Relaxed structures from a DFT study of the gas-phase reaction MoCl5 + Si(OH)(OSiH3)3 → Mo(OH)Cl4 + SiCl(OSiH3)3; second reactant: a molecular model of a lone silanol, surface modeled: silica

They can include metastable forms and fragments. Learned potentials proposed many of the starting structures.

The reactants' complex (5 Cl, 10 H, 1 Mo, 4 O and 4 Si atoms, doublet), relaxed in ωB97X-D3(BJ):
24
pbc="F F F"
Mo 2.03 0.617 2.204
Cl 1.66 2.045 0.407
Cl 3.661 1.874 3.022
Cl 2.197 -0.96 3.874
Cl 0.292 1.568 3.274
Cl 3.258 -0.701 0.847
O 0.402 -0.666 1.418
H 0.28 -1.46 1.954
Si -0.539 -0.545 0.031
O 0.406 -0.608 -1.258
Si 1.275 0.168 -2.427
H 0.71 1.515 -2.668
H 1.147 -0.652 -3.657
H 2.696 0.256 -2.028
O -1.423 0.78 0.123
Si -1.699 2.394 -0.056
H -3.163 2.553 -0.239
H -0.994 2.901 -1.254
H -1.264 3.121 1.156
O -1.46 -1.868 0.113
Si -2.203 -2.864 -0.975
H -2.508 -2.106 -2.214
H -1.307 -4.002 -1.29
H -3.455 -3.359 -0.356
